Relaxed structures from a DFT study of SiBrCl adsorbed on Si-terminated NbSi2(10-12)

They can include metastable forms and reference structures, such as a clean host or a free molecule. Learned potentials proposed many of the starting structures, and made any amorphous part.

A slab (BrClNb27Si61), relaxed in rev-vdW-DF2 with the first 45 atoms held:
90
Lattice="14.3393 0 0 -4.658 10.7008 0 0 0 25" pbc="T T F"
Si 10.837 1.617 6
Si 6.56 2.243 6.037
Si -0.275 5.184 6
Si 9.787 5.81 6.037
Si 2.952 8.751 6
Si -1.325 9.377 6.037
Si 13.782 0.504 6.487
Si 2.67 4.071 6.487
Si 5.897 7.638 6.487
Nb 8.364 0.541 6.881
Si 4.105 1.081 6.863
Nb 11.592 4.108 6.881
Si 7.332 4.648 6.863
Nb 0.479 7.674 6.881
Si 10.559 8.215 6.863
Nb 0.284 2.986 7.313
Nb 3.511 6.553 7.313
Nb 6.738 10.12 7.313
Nb 1.702 0.082 7.744
Nb 4.929 3.648 7.744
Nb 8.156 7.215 7.744
Si 9.119 3.031 7.763
Si -1.993 6.598 7.763
Si 1.234 10.165 7.763
Si 12.238 1.901 8.138
Si 1.126 5.468 8.138
Si 4.353 9.035 8.138
Si 6.803 2.023 8.588
Si 2.526 2.649 8.626
Si 10.03 5.59 8.588
Si 5.753 6.216 8.626
Si -1.082 9.157 8.588
Si 8.981 9.783 8.626
Si 9.748 0.911 9.076
Si -1.364 4.478 9.076
Si 1.863 8.045 9.076
Nb 4.331 0.947 9.47
Si 0.071 1.487 9.451
Nb 7.558 4.514 9.47
Si 3.298 5.054 9.451
Nb 10.785 8.081 9.47
Si 6.525 8.621 9.451
Nb 10.589 3.393 9.901
Nb -0.523 6.96 9.901
Nb 2.704 10.526 9.901
Nb 12.007 0.489 10.312
Si 5.066 3.422 10.316
Nb 0.891 4.061 10.303
Si 8.319 6.989 10.32
Nb 4.119 7.632 10.312
Si -2.798 10.559 10.322
Si 8.221 2.287 10.748
Si 11.447 5.879 10.709
Si 0.329 9.443 10.711
Si 2.727 2.434 11.24
Si 12.84 3.063 11.17
Si 5.948 5.996 11.216
Si 1.723 6.63 11.179
Si 4.948 10.208 11.177
Si 9.186 9.566 11.251
Si 5.714 1.347 11.704
Si 8.939 4.886 11.725
Si -2.184 8.468 11.714
Nb 0.315 1.382 12.035
Nb 3.532 4.947 12.029
Nb 6.769 8.522 12.034
Si 10.475 1.884 12.206
Si -0.641 5.458 12.204
Si 2.611 8.992 12.203
Nb 3.355 0.219 12.421
Nb 6.574 3.794 12.432
Nb 9.812 7.339 12.413
Nb 7.966 0.869 12.934
Si 1.164 3.778 12.941
Nb 11.222 4.466 12.853
Nb 0.074 7.989 12.854
Si 12.289 0.234 12.95
Si 4.417 7.313 12.957
Si 4.186 2.653 13.229
Si 7.399 6.245 13.171
Si -3.702 9.775 13.221
Si 1.007 10.328 13.482
Si 12.835 2.614 13.565
Si 9.035 3.304 13.631
Si 1.672 6.134 13.575
Si -2.19 6.855 13.598
Si 4.957 9.708 13.552
Si 6.981 3.482 14.893
Br 7.324 1.28 15.723
Cl 6.776 4.567 16.652

A slab (BrClNb27Si61), relaxed in rev-vdW-DF2 with the first 45 atoms held:
90
Lattice="14.3393 0 0 -4.658 10.7008 0 0 0 25" pbc="T T F"
Si 10.837 1.617 6
Si 6.56 2.243 6.037
Si -0.275 5.184 6
Si 9.787 5.81 6.037
Si 2.952 8.751 6
Si -1.325 9.377 6.037
Si 13.782 0.504 6.487
Si 2.67 4.071 6.487
Si 5.897 7.638 6.487
Nb 8.364 0.541 6.881
Si 4.105 1.081 6.863
Nb 11.592 4.108 6.881
Si 7.332 4.648 6.863
Nb 0.479 7.674 6.881
Si 10.559 8.215 6.863
Nb 0.284 2.986 7.313
Nb 3.511 6.553 7.313
Nb 6.738 10.12 7.313
Nb 1.702 0.082 7.744
Nb 4.929 3.648 7.744
Nb 8.156 7.215 7.744
Si 9.119 3.031 7.763
Si -1.993 6.598 7.763
Si 1.234 10.165 7.763
Si 12.238 1.901 8.138
Si 1.126 5.468 8.138
Si 4.353 9.035 8.138
Si 6.803 2.023 8.588
Si 2.526 2.649 8.626
Si 10.03 5.59 8.588
Si 5.753 6.216 8.626
Si -1.082 9.157 8.588
Si 8.981 9.783 8.626
Si 9.748 0.911 9.076
Si -1.364 4.478 9.076
Si 1.863 8.045 9.076
Nb 4.331 0.947 9.47
Si 0.071 1.487 9.451
Nb 7.558 4.514 9.47
Si 3.298 5.054 9.451
Nb 10.785 8.081 9.47
Si 6.525 8.621 9.451
Nb 10.589 3.393 9.901
Nb -0.523 6.96 9.901
Nb 2.704 10.526 9.901
Nb 12.004 0.493 10.303
Si 5.092 3.43 10.322
Nb 0.891 4.061 10.306
Si 8.305 6.989 10.321
Nb 4.119 7.628 10.313
Si -2.814 10.572 10.313
Si 8.222 2.305 10.709
Si 11.45 5.873 10.711
Si 0.345 9.423 10.739
Si 2.713 2.428 11.221
Si 12.835 3.051 11.177
Si 1.721 6.639 11.177
Si 9.187 9.566 11.226
Si 4.953 10.201 11.178
Si 5.957 6 11.251
Si 5.735 1.327 11.695
Si 8.929 4.894 11.711
Si -2.187 8.502 11.713
Nb 0.315 1.379 12.035
Nb 3.535 4.956 12.041
Nb 6.77 8.517 12.036
Si 10.465 1.884 12.204
Si -0.595 5.42 12.207
Si 2.591 9.019 12.202
Nb 3.391 0.221 12.394
Nb 6.591 3.774 12.41
Nb 9.806 7.346 12.401
Si 12.28 0.209 12.945
Nb 7.978 0.888 12.87
Nb 11.185 4.408 12.854
Si 4.4 7.369 12.95
Nb 0.073 8.021 12.935
Si 1.184 3.758 12.959
Si 4.199 2.667 13.151
Si 7.418 6.208 13.217
Si -3.736 9.779 13.289
Si -2.224 6.729 13.448
Si 12.803 2.573 13.577
Si 8.921 3.287 13.603
Si 1.732 6.173 13.563
Si 4.937 9.739 13.578
Si 1.092 10.439 13.583
Si -1.881 10.39 14.785
Br -0.797 8.458 15.705
Cl 2.144 0.68 16.492

A slab (BrClNb27Si61), relaxed in rev-vdW-DF2 with the first 45 atoms held:
90
Lattice="14.3393 0 0 -4.658 10.7008 0 0 0 25" pbc="T T F"
Si 10.837 1.617 6
Si 6.56 2.243 6.037
Si -0.275 5.184 6
Si 9.787 5.81 6.037
Si 2.952 8.751 6
Si -1.325 9.377 6.037
Si 13.782 0.504 6.487
Si 2.67 4.071 6.487
Si 5.897 7.638 6.487
Nb 8.364 0.541 6.881
Si 4.105 1.081 6.863
Nb 11.592 4.108 6.881
Si 7.332 4.648 6.863
Nb 0.479 7.674 6.881
Si 10.559 8.215 6.863
Nb 0.284 2.986 7.313
Nb 3.511 6.553 7.313
Nb 6.738 10.12 7.313
Nb 1.702 0.082 7.744
Nb 4.929 3.648 7.744
Nb 8.156 7.215 7.744
Si 9.119 3.031 7.763
Si -1.993 6.598 7.763
Si 1.234 10.165 7.763
Si 12.238 1.901 8.138
Si 1.126 5.468 8.138
Si 4.353 9.035 8.138
Si 6.803 2.023 8.588
Si 2.526 2.649 8.626
Si 10.03 5.59 8.588
Si 5.753 6.216 8.626
Si -1.082 9.157 8.588
Si 8.981 9.783 8.626
Si 9.748 0.911 9.076
Si -1.364 4.478 9.076
Si 1.863 8.045 9.076
Nb 4.331 0.947 9.47
Si 0.071 1.487 9.451
Nb 7.558 4.514 9.47
Si 3.298 5.054 9.451
Nb 10.785 8.081 9.47
Si 6.525 8.621 9.451
Nb 10.589 3.393 9.901
Nb -0.523 6.96 9.901
Nb 2.704 10.526 9.901
Nb 12.007 0.489 10.313
Si 5.067 3.421 10.317
Nb 0.892 4.061 10.303
Si 8.318 6.99 10.321
Nb 4.119 7.633 10.311
Si -2.798 10.56 10.322
Si 8.22 2.286 10.749
Si 11.448 5.879 10.707
Si 0.329 9.442 10.71
Si 2.727 2.434 11.243
Si 12.84 3.064 11.17
Si 5.948 5.997 11.218
Si 1.723 6.63 11.178
Si 4.947 10.21 11.181
Si 9.185 9.566 11.25
Si 5.714 1.342 11.703
Si 8.938 4.888 11.724
Si -2.183 8.467 11.713
Nb 0.314 1.382 12.035
Nb 3.532 4.947 12.029
Nb 6.768 8.523 12.036
Si 10.475 1.885 12.206
Si -0.64 5.459 12.204
Si 2.61 8.995 12.202
Nb 3.357 0.217 12.421
Nb 6.574 3.791 12.432
Nb 9.812 7.339 12.413
Nb 7.963 0.87 12.94
Si 1.163 3.78 12.941
Nb 11.223 4.469 12.85
Nb 0.074 7.991 12.854
Si 12.289 0.234 12.952
Si 4.415 7.316 12.956
Si 4.196 2.652 13.229
Si 7.399 6.243 13.173
Si -3.702 9.775 13.22
Si 1.006 10.329 13.489
Si 12.836 2.616 13.565
Si 9.046 3.312 13.628
Si 1.676 6.138 13.574
Si -2.189 6.857 13.597
Si 4.955 9.711 13.558
Si 6.985 3.38 14.883
Cl 7.333 1.34 15.602
Br 6.724 4.522 16.799

A slab (BrClNb27Si61), relaxed in rev-vdW-DF2 with the first 45 atoms held:
90
Lattice="14.3393 0 0 -4.658 10.7008 0 0 0 25" pbc="T T F"
Si 10.837 1.617 6
Si 6.56 2.243 6.037
Si -0.275 5.184 6
Si 9.787 5.81 6.037
Si 2.952 8.751 6
Si -1.325 9.377 6.037
Si 13.782 0.504 6.487
Si 2.67 4.071 6.487
Si 5.897 7.638 6.487
Nb 8.364 0.541 6.881
Si 4.105 1.081 6.863
Nb 11.592 4.108 6.881
Si 7.332 4.648 6.863
Nb 0.479 7.674 6.881
Si 10.559 8.215 6.863
Nb 0.284 2.986 7.313
Nb 3.511 6.553 7.313
Nb 6.738 10.12 7.313
Nb 1.702 0.082 7.744
Nb 4.929 3.648 7.744
Nb 8.156 7.215 7.744
Si 9.119 3.031 7.763
Si -1.993 6.598 7.763
Si 1.234 10.165 7.763
Si 12.238 1.901 8.138
Si 1.126 5.468 8.138
Si 4.353 9.035 8.138
Si 6.803 2.023 8.588
Si 2.526 2.649 8.626
Si 10.03 5.59 8.588
Si 5.753 6.216 8.626
Si -1.082 9.157 8.588
Si 8.981 9.783 8.626
Si 9.748 0.911 9.076
Si -1.364 4.478 9.076
Si 1.863 8.045 9.076
Nb 4.331 0.947 9.47
Si 0.071 1.487 9.451
Nb 7.558 4.514 9.47
Si 3.298 5.054 9.451
Nb 10.785 8.081 9.47
Si 6.525 8.621 9.451
Nb 10.589 3.393 9.901
Nb -0.523 6.96 9.901
Nb 2.704 10.526 9.901
Nb 11.997 0.496 10.302
Si 5.086 3.425 10.319
Nb 0.897 4.06 10.319
Si 8.307 6.985 10.321
Nb 4.124 7.626 10.308
Si -2.777 10.566 10.341
Si 8.218 2.315 10.709
Si 11.44 5.873 10.712
Si 0.321 9.452 10.724
Si 1.741 6.624 11.149
Si 12.831 3.067 11.183
Si 9.153 9.544 11.184
Si 4.953 10.19 11.162
Si 2.723 2.413 11.251
Si 5.954 6 11.263
Si 5.705 1.332 11.703
Si 8.932 4.893 11.713
Si -2.186 8.483 11.723
Nb 0.287 1.376 12.029
Nb 3.544 4.946 12.034
Nb 6.761 8.512 12.035
Si 10.46 1.897 12.204
Si -0.649 5.434 12.2
Si 2.556 9.03 12.186
Nb 6.584 3.769 12.408
Nb 9.804 7.345 12.413
Nb 3.337 0.213 12.502
Nb 7.976 0.885 12.848
Si 12.264 0.214 12.934
Nb 11.187 4.434 12.866
Si 4.365 7.382 12.945
Nb 0.09 7.982 12.858
Si 1.159 3.737 12.967
Si 4.2 2.677 13.191
Si 7.431 6.202 13.214
Si -3.831 9.79 13.166
Si 1.673 6.084 13.526
Si -2.219 6.816 13.539
Si 12.775 2.571 13.581
Si 8.917 3.296 13.603
Si 4.975 9.769 13.558
Si 1.119 10.464 13.645
Si -0.198 8.979 15.121
Br -1.841 10.605 15.455
Cl 0.457 8.591 17.051

A slab (BrClNb27Si61), relaxed in rev-vdW-DF2 with the first 45 atoms held:
90
Lattice="14.3393 0 0 -4.658 10.7008 0 0 0 25" pbc="T T F"
Si 10.837 1.617 6
Si 6.56 2.243 6.037
Si -0.275 5.184 6
Si 9.787 5.81 6.037
Si 2.952 8.751 6
Si -1.325 9.377 6.037
Si 13.782 0.504 6.487
Si 2.67 4.071 6.487
Si 5.897 7.638 6.487
Nb 8.364 0.541 6.881
Si 4.105 1.081 6.863
Nb 11.592 4.108 6.881
Si 7.332 4.648 6.863
Nb 0.479 7.674 6.881
Si 10.559 8.215 6.863
Nb 0.284 2.986 7.313
Nb 3.511 6.553 7.313
Nb 6.738 10.12 7.313
Nb 1.702 0.082 7.744
Nb 4.929 3.648 7.744
Nb 8.156 7.215 7.744
Si 9.119 3.031 7.763
Si -1.993 6.598 7.763
Si 1.234 10.165 7.763
Si 12.238 1.901 8.138
Si 1.126 5.468 8.138
Si 4.353 9.035 8.138
Si 6.803 2.023 8.588
Si 2.526 2.649 8.626
Si 10.03 5.59 8.588
Si 5.753 6.216 8.626
Si -1.082 9.157 8.588
Si 8.981 9.783 8.626
Si 9.748 0.911 9.076
Si -1.364 4.478 9.076
Si 1.863 8.045 9.076
Nb 4.331 0.947 9.47
Si 0.071 1.487 9.451
Nb 7.558 4.514 9.47
Si 3.298 5.054 9.451
Nb 10.785 8.081 9.47
Si 6.525 8.621 9.451
Nb 10.589 3.393 9.901
Nb -0.523 6.96 9.901
Nb 2.704 10.526 9.901
Nb 11.998 0.496 10.306
Si 5.093 3.439 10.31
Nb 0.9 4.059 10.309
Si 8.313 6.988 10.318
Nb 4.122 7.616 10.296
Si -2.79 10.558 10.332
Si 8.226 2.298 10.703
Si 11.448 5.871 10.707
Si 0.322 9.432 10.713
Si 12.831 3.072 11.178
Si 5.953 5.999 11.245
Si 1.717 6.628 11.173
Si 9.149 9.537 11.194
Si 4.954 10.194 11.169
Si 2.71 2.418 11.312
Si 5.687 1.317 11.73
Si 8.953 4.894 11.702
Si -2.184 8.46 11.723
Nb 0.287 1.375 12.028
Nb 3.537 4.967 12.024
Nb 6.759 8.51 12.038
Si 10.462 1.894 12.207
Si -0.666 5.457 12.209
Si 2.618 9.015 12.201
Nb 6.618 3.773 12.371
Nb 9.814 7.326 12.399
Nb 3.308 0.186 12.477
Nb 7.976 0.89 12.849
Nb 0.084 8.003 12.849
Si 12.265 0.225 12.943
Si 1.119 3.795 12.947
Nb 11.196 4.452 12.861
Si 4.395 7.351 12.94
Si 4.321 2.787 13.223
Si 7.437 6.204 13.193
Si -3.813 9.758 13.159
Si 12.787 2.585 13.578
Si 8.924 3.286 13.597
Si 1.707 6.172 13.576
Si -2.178 6.853 13.612
Si 4.946 9.751 13.562
Si 1.034 10.362 13.596
Si 4.847 1.37 14.984
Br 2.697 0.476 15.374
Cl 5.592 1.931 16.841
